Relaxed point defects in NaAg3O4 (Pm-3n)

Each is one defect in a periodic cell, named by the atoms that it adds and removes. Nearby atoms may have rearranged, and its site needn't be the most stable one. Unless it was free, the lattice is the bulk crystal's, which may come from another functional.

One O vacancy (Ag24Na8O31), relaxed in r2SCAN:
63
Lattice="5.8743 -5.8743 -5.8743 5.8743 5.8743 -5.8743 5.8743 5.8743 5.8743" pbc="T T T"
O 10.346 1.375 -10.32
Ag 10.31 -0.03 -8.813
O 10.299 1.469 -7.362
O 13.257 1.562 -7.409
Ag 11.75 2.968 -7.373
O 7.343 -1.488 -7.324
O 7.361 1.451 -7.343
Ag 8.842 -1.499 -5.873
Ag 8.827 1.469 -5.889
Ag 8.81 4.436 -5.905
Ag 14.673 4.406 -5.862
Na 5.873 -0.043 -5.846
O 7.303 4.472 -4.499
Ag 5.996 -3.059 -4.406
O 7.436 -1.535 -4.366
O 7.355 1.469 -4.418
O 10.28 1.487 -4.424
O 13.205 1.48 -4.406
Ag 5.886 2.942 -4.42
Ag 11.733 2.952 -4.406
O 4.397 4.374 -4.391
O 10.261 4.425 -4.406
O 13.199 4.406 -4.388
O 13.217 7.331 -4.394
O 10.214 7.383 -4.312
Ag 7.343 5.996 -3.059
Na 2.98 -2.936 -2.966
Ag 4.406 0.026 -2.964
Ag 7.358 -0.005 -2.948
Ag 10.28 0.012 -2.949
Na 2.939 2.908 -2.894
Na 8.783 2.98 -2.936
Ag 10.25 5.876 -2.907
Ag 13.217 5.859 -2.922
O 4.406 -1.442 -1.495
O 7.329 -1.436 -1.46
O 4.451 1.469 -1.514
O 7.347 1.465 -1.469
O 10.248 1.483 -1.477
Ag 5.901 2.911 -1.469
O 4.432 4.379 -1.469
Ag 11.761 8.799 -1.469
O 13.124 1.429 -1.402
Ag 11.718 2.936 -1.438
O 7.343 4.36 -1.423
O 10.254 4.406 -1.442
O 10.288 7.329 -1.436
Na 5.831 0.029 -0.001
Ag 8.817 1.454 0.011
Ag 8.785 4.406 0.026
Na 5.903 5.873 -0.043
Ag 8.8 7.358 -0.005
Ag 2.815 1.469 0.122
Ag 5.869 2.926 1.483
O 4.438 4.414 1.454
O 7.339 4.406 1.472
O 10.234 4.451 1.469
O 10.28 7.347 1.465
Ag 7.328 5.886 2.942
Na 3.018 3.018 3.018
O 4.406 4.406 4.406
O 7.357 4.397 4.374
Na 5.793 5.793 5.793
